Relaxed structures: P63/mmc WSe2(0001) on P42/mnm MgH2(110)

4 cells of WSe2(0001) on 2 of MgH2(110), with [1-100] along [001]; the film is strained by +4.6% and −4.2% in the plane and +0.5% along its normal. The learned potential PET-MAD placed the film on the substrate, for up to three pairs of terminations. DFT then relaxed up to 6 Å on each side of the interface, with the rest of the substrate held and the rest of the film rigid, and the same atoms of each slab alone.

The interface (48 H, 24 Mg, 32 Se and 16 W atoms), relaxed in r2SCAN+rVV10:
120
Lattice="5.9754 0 0 0 6.3181 0 0 0 57.6" pbc="T T F"
H 0.012 6.309 6.879
H 2.999 6.309 6.879
Mg 1.504 6.31 7.975
Mg 4.491 6.31 7.975
H 1.497 1.965 8.11
H 4.485 1.965 8.11
H 1.497 4.335 8.089
H 4.485 4.335 8.089
Mg 0.005 3.152 8.337
Mg 2.992 3.152 8.337
H 0.001 6.309 9.393
H 2.989 6.309 9.393
H 0.001 3.158 10.179
H 2.989 3.158 10.179
Mg 0.002 6.312 11.308
Mg 2.99 6.312 11.308
H 1.495 1.239 11.376
H 4.482 1.239 11.376
Mg 1.494 3.153 11.415
Mg 4.481 3.153 11.415
H 1.495 5.068 11.382
H 4.482 5.068 11.382
H 0 3.159 12.592
H 2.988 3.159 12.592
H 0 0 13.284
H 2.988 0 13.284
Mg 1.494 0 14.518
Mg 4.481 0 14.518
H 1.494 1.926 14.518
H 4.481 1.926 14.518
Mg 0 3.159 14.518
Mg 2.988 3.159 14.518
H 1.494 4.392 14.518
H 4.481 4.392 14.518
H 0 0 15.751
H 2.988 0 15.751
H 0 3.159 16.443
H 2.988 3.159 16.443
Mg 0 0 17.677
Mg 2.988 0 17.677
H 1.494 1.233 17.677
H 4.481 1.233 17.677
Mg 1.494 3.159 17.677
Mg 4.481 3.159 17.677
H 1.494 5.085 17.677
H 4.481 5.085 17.677
H 0 3.159 18.91
H 2.988 3.159 18.91
H 0 0 19.602
H 2.988 0 19.602
Mg 1.497 0.002 20.792
H 1.499 1.916 20.817
H 4.488 1.914 20.819
H 1.501 4.405 20.816
H 4.486 4.403 20.815
Mg 4.484 6.316 20.792
Mg 0.006 3.161 20.86
Mg 2.993 3.159 20.86
H 2.994 0.002 22.047
H 0.006 6.312 22.047
H 0.018 3.171 22.762
H 3.005 3.157 22.762
Mg 3.006 0.015 23.908
Mg 0.018 6.307 23.908
H 1.503 1.198 24.056
H 4.51 1.187 24.141
Mg 1.521 3.157 24.121
Mg 4.508 3.163 24.119
H 4.49 5.124 24.064
H 1.523 5.134 24.152
H 3.02 3.122 25.218
H 0.03 3.188 25.219
Se 1.593 0.748 27.57
Se 4.584 2.315 27.588
Se 1.597 3.914 27.59
Se 4.581 5.481 27.571
W 3.559 0.742 29.244
W 0.571 2.33 29.239
W 3.559 3.899 29.239
W 0.571 5.487 29.244
Se 1.595 0.749 30.902
Se 4.585 2.322 30.906
Se 1.597 3.907 30.906
Se 4.583 5.479 30.902
Se 3.515 0.745 34.142
Se 0.527 2.325 34.142
Se 3.515 3.904 34.142
Se 0.527 5.484 34.142
W 1.552 0.746 35.808
W 4.54 2.326 35.808
W 1.552 3.905 35.808
W 4.54 5.485 35.808
Se 3.516 0.747 37.474
Se 0.528 2.326 37.474
Se 3.516 3.906 37.474
Se 0.528 5.485 37.474
Se 1.554 0.745 40.716
Se 4.542 2.325 40.716
Se 1.554 3.904 40.716
Se 4.542 5.484 40.716
W 3.517 0.744 42.381
W 0.529 2.324 42.381
W 3.517 3.904 42.381
W 0.529 5.483 42.381
Se 1.553 0.745 44.047
Se 4.541 2.324 44.047
Se 1.553 3.904 44.047
Se 4.541 5.483 44.047
Se 3.47 0.736 47.378
Se 0.482 2.316 47.378
Se 3.47 3.895 47.378
Se 0.482 5.475 47.378
W 1.509 0.738 49.039
W 4.497 2.318 49.039
W 1.509 3.897 49.039
W 4.497 5.477 49.039
Se 3.477 0.738 50.703
Se 0.49 2.318 50.703
Se 3.477 3.898 50.703
Se 0.49 5.477 50.703

The strained slab of P63/mmc WSe2(0001) alone (32 Se and 16 W atoms), relaxed in r2SCAN+rVV10:
48
Lattice="5.9754 0 0 0 6.3181 0 0 0 38.4" pbc="T T F"
Se 1.616 0.739 7.583
Se 4.604 2.318 7.583
Se 1.616 3.898 7.583
Se 4.603 5.478 7.584
W 3.58 0.739 9.247
W 0.594 2.318 9.247
W 3.58 3.898 9.247
W 0.593 5.477 9.247
Se 1.619 0.739 10.908
Se 4.606 2.319 10.907
Se 1.619 3.898 10.908
Se 4.606 5.478 10.907
Se 3.5 0.74 14.255
Se 0.513 2.32 14.255
Se 3.5 3.899 14.255
Se 0.513 5.479 14.255
W 1.538 0.741 15.921
W 4.525 2.321 15.921
W 1.538 3.9 15.921
W 4.525 5.48 15.921
Se 3.501 0.742 17.587
Se 0.513 2.321 17.587
Se 3.501 3.901 17.587
Se 0.513 5.48 17.587
Se 1.539 0.74 20.83
Se 4.527 2.32 20.83
Se 1.539 3.899 20.83
Se 4.527 5.479 20.83
W 3.502 0.74 22.495
W 0.515 2.319 22.495
W 3.502 3.899 22.495
W 0.515 5.478 22.495
Se 1.538 0.74 24.161
Se 4.526 2.319 24.161
Se 1.538 3.899 24.161
Se 4.526 5.478 24.161
Se 3.455 0.731 27.492
Se 0.468 2.311 27.492
Se 3.455 3.89 27.492
Se 0.468 5.47 27.492
W 1.494 0.734 29.153
W 4.482 2.313 29.153
W 1.494 3.893 29.153
W 4.482 5.472 29.153
Se 3.462 0.734 30.817
Se 0.475 2.313 30.817
Se 3.462 3.893 30.817
Se 0.475 5.472 30.817
